Relaxed surfaces of Ta11Li7N16 (P2/m)

Miller indices refer to the conventional cell with roughly a = 5.2 Å, b = 3.0 Å, c = 21.3 Å, beta = 94.7°. A slab's termination, or an adsorbate's site, needn't be the most stable one. Unless it was free, the lattice is the bulk crystal's, which may come from another functional.

A (001) slab (7 Li, 16 N and 11 Ta atoms), relaxed in RPBE:
34
Lattice="3.0606 0 0 0 5.2695 0 0 0 34.7693" pbc="T T F"
Li 1.53 2.562 7.404
Li 0 5.233 7.392
N 0 1.697 8.318
N 1.53 4.341 8.288
Ta 1.53 0.817 9.618
Ta 0 3.49 9.561
N 1.53 4.34 10.911
N 0 1.718 10.962
Ta 1.53 2.65 12.125
Li 0 0.019 12.208
N 0 3.538 13.423
N 1.53 0.998 13.5
Ta 1.53 4.463 14.739
Ta 0 1.828 14.833
N 0 3.611 16.083
N 1.53 0.915 16.157
Ta 0 0 17.385
Li 1.53 2.635 17.385
N 1.53 4.354 18.612
N 0 1.658 18.686
Ta 0 3.441 19.936
Ta 1.53 0.806 20.031
N 0 1.731 21.347
N 1.53 4.272 21.27
Ta 1.53 2.619 22.645
Li 0 5.25 22.562
N 0 3.551 23.808
N 1.53 0.93 23.858
Ta 0 1.78 25.208
Ta 1.53 4.452 25.151
N 1.53 0.928 26.481
N 0 3.572 26.451
Li 0 0.037 27.377
Li 1.53 2.707 27.365

A (001) slab with H added as an adsorbate (1 H, 14 Li, 32 N and 22 Ta atoms), relaxed in RPBE with the first 36 atoms held:
69
Lattice="3.0606 5.2695 0 -3.0606 5.2695 0 0 0 34.7693" pbc="T T F"
Li 0 5.233 6.142
Li 0 10.502 6.142
Li -1.53 7.832 6.154
Li 1.53 7.832 6.154
N -1.53 4.341 7.038
N 1.53 4.341 7.038
N 0 1.697 7.068
N 0 6.967 7.068
Ta 0 3.49 8.311
Ta 0 8.759 8.311
Ta -1.53 6.087 8.368
Ta 1.53 6.087 8.368
N 0 1.718 9.712
N -1.53 4.34 9.661
N 1.53 4.34 9.661
N 0 6.988 9.712
Ta -1.53 2.65 10.875
Ta 1.53 2.65 10.875
Li 0 0.019 10.958
Li 0 5.289 10.958
N 0 3.538 12.173
N -1.53 6.267 12.25
N 1.53 6.267 12.25
N 0 8.808 12.173
Ta -1.53 4.463 13.489
Ta 1.53 4.463 13.489
Ta 0 1.828 13.583
Ta 0 7.098 13.583
N 0 3.611 14.833
N 0 8.881 14.833
N -1.53 6.185 14.907
N 1.53 6.185 14.907
Ta 0 0 16.135
Li -1.53 2.635 16.135
Li 1.53 2.635 16.135
Ta 0 5.269 16.135
N 0 1.66 17.436
N -1.53 4.355 17.361
N 1.53 4.356 17.361
N 0 6.93 17.436
Ta 0.001 3.445 18.686
Ta -0.001 8.714 18.686
Ta -1.53 6.08 18.781
Ta 1.53 6.08 18.78
N -1.53 4.275 20.017
N 1.53 4.275 20.013
N 0 1.735 20.092
N 0 7.005 20.092
Li 0.006 5.255 21.313
Li -0.006 10.525 21.313
Ta -1.53 7.885 21.404
Ta 1.53 7.891 21.398
N 0.005 3.554 22.552
N -1.53 6.214 22.606
N 1.53 6.208 22.613
N -0.005 8.824 22.552
Ta -1.53 4.455 23.897
Ta 1.53 4.473 23.926
Ta -0.012 1.783 23.992
Ta 0.012 7.052 23.992
N 0.008 3.58 25.154
N -1.53 6.229 25.192
N 1.53 6.212 25.238
N -0.008 8.85 25.154
Li 1.53 2.726 26.165
Li -1.53 2.91 26.335
Li -2.876 5.225 26.347
Li -0.184 5.225 26.347
H -1.53 4.422 27.559

A (001) slab with H added as an adsorbate (1 H, 14 Li, 32 N and 22 Ta atoms), relaxed in RPBE with the first 36 atoms held:
69
Lattice="3.0606 5.2695 0 -3.0606 5.2695 0 0 0 34.7693" pbc="T T F"
Li 0 5.233 6.142
Li 0 10.502 6.142
Li -1.53 7.832 6.154
Li 1.53 7.832 6.154
N -1.53 4.341 7.038
N 1.53 4.341 7.038
N 0 1.697 7.068
N 0 6.967 7.068
Ta 0 3.49 8.311
Ta 0 8.759 8.311
Ta -1.53 6.087 8.368
Ta 1.53 6.087 8.368
N 0 1.718 9.712
N -1.53 4.34 9.661
N 1.53 4.34 9.661
N 0 6.988 9.712
Ta -1.53 2.65 10.875
Ta 1.53 2.65 10.875
Li 0 0.019 10.958
Li 0 5.289 10.958
N 0 3.538 12.173
N -1.53 6.267 12.25
N 1.53 6.267 12.25
N 0 8.808 12.173
Ta -1.53 4.463 13.489
Ta 1.53 4.463 13.489
Ta 0 1.828 13.583
Ta 0 7.098 13.583
N 0 3.611 14.833
N 0 8.881 14.833
N -1.53 6.185 14.907
N 1.53 6.185 14.907
Ta 0 0 16.135
Li -1.53 2.635 16.135
Li 1.53 2.635 16.135
Ta 0 5.269 16.135
N 0 1.659 17.436
N -1.53 4.354 17.361
N 1.53 4.354 17.361
N 0 6.928 17.436
Ta 0 3.443 18.688
Ta 0 8.712 18.685
Ta -1.53 6.078 18.781
Ta 1.53 6.078 18.781
N -1.534 4.273 20.016
N 1.534 4.273 20.016
N 0 1.731 20.096
N 0 7.002 20.094
Li 0 5.261 21.315
Li 0 10.522 21.312
Ta -1.531 7.889 21.399
Ta 1.531 7.889 21.399
N 0 3.563 22.515
N -1.523 6.214 22.622
N 1.523 6.214 22.622
N 0 8.823 22.565
Ta -1.537 4.464 23.91
Ta 1.537 4.464 23.91
Ta 0 1.787 23.966
Ta 0 7.061 24.025
N 0 3.585 25.055
N -1.53 6.216 25.242
N 1.53 6.216 25.242
N 0 8.854 25.211
Li 0 0.054 26.202
Li -1.385 2.798 26.33
Li 1.385 2.798 26.33
Li 0 5.171 26.337
H 0 3.594 27.596

A (001) slab with H added as an adsorbate (1 H, 14 Li, 32 N and 22 Ta atoms), relaxed in RPBE with the first 36 atoms held:
69
Lattice="3.0606 5.2695 0 -3.0606 5.2695 0 0 0 34.7693" pbc="T T F"
Li 0 5.233 6.142
Li 0 10.502 6.142
Li -1.53 7.832 6.154
Li 1.53 7.832 6.154
N -1.53 4.341 7.038
N 1.53 4.341 7.038
N 0 1.697 7.068
N 0 6.967 7.068
Ta 0 3.49 8.311
Ta 0 8.759 8.311
Ta -1.53 6.087 8.368
Ta 1.53 6.087 8.368
N 0 1.718 9.712
N -1.53 4.34 9.661
N 1.53 4.34 9.661
N 0 6.988 9.712
Ta -1.53 2.65 10.875
Ta 1.53 2.65 10.875
Li 0 0.019 10.958
Li 0 5.289 10.958
N 0 3.538 12.173
N -1.53 6.267 12.25
N 1.53 6.267 12.25
N 0 8.808 12.173
Ta -1.53 4.463 13.489
Ta 1.53 4.463 13.489
Ta 0 1.828 13.583
Ta 0 7.098 13.583
N 0 3.611 14.833
N 0 8.881 14.833
N -1.53 6.185 14.907
N 1.53 6.185 14.907
Ta 0 0 16.135
Li -1.53 2.635 16.135
Li 1.53 2.635 16.135
Ta 0 5.269 16.135
N -0.001 1.659 17.437
N -1.53 4.356 17.364
N 1.53 4.355 17.364
N 0.001 6.929 17.437
Ta 0.003 3.446 18.687
Ta -0.003 8.715 18.687
Ta -1.53 6.081 18.783
Ta 1.53 6.077 18.783
N -1.53 4.286 20.021
N 1.53 4.271 20.022
N 0.006 1.729 20.102
N -0.006 6.999 20.102
Li 0.003 5.259 21.323
Li -0.003 10.528 21.323
Ta -1.53 7.886 21.41
Ta 1.53 7.897 21.355
N -0.01 3.56 22.552
N 1.53 6.221 22.597
N 0.01 8.83 22.552
N -1.53 6.215 22.656
Ta -1.53 4.436 23.915
Ta 1.53 4.47 23.888
Ta -0.031 1.818 23.961
Ta 0.031 7.087 23.961
N -0.003 3.583 25.211
N 1.53 6.21 25.238
N 0.003 8.852 25.211
N -1.53 6.207 25.298
Li 1.53 2.872 26.14
Li -1.53 2.716 26.172
Li 0.144 5.242 26.157
Li 2.917 5.242 26.157
H -1.53 6.202 26.348
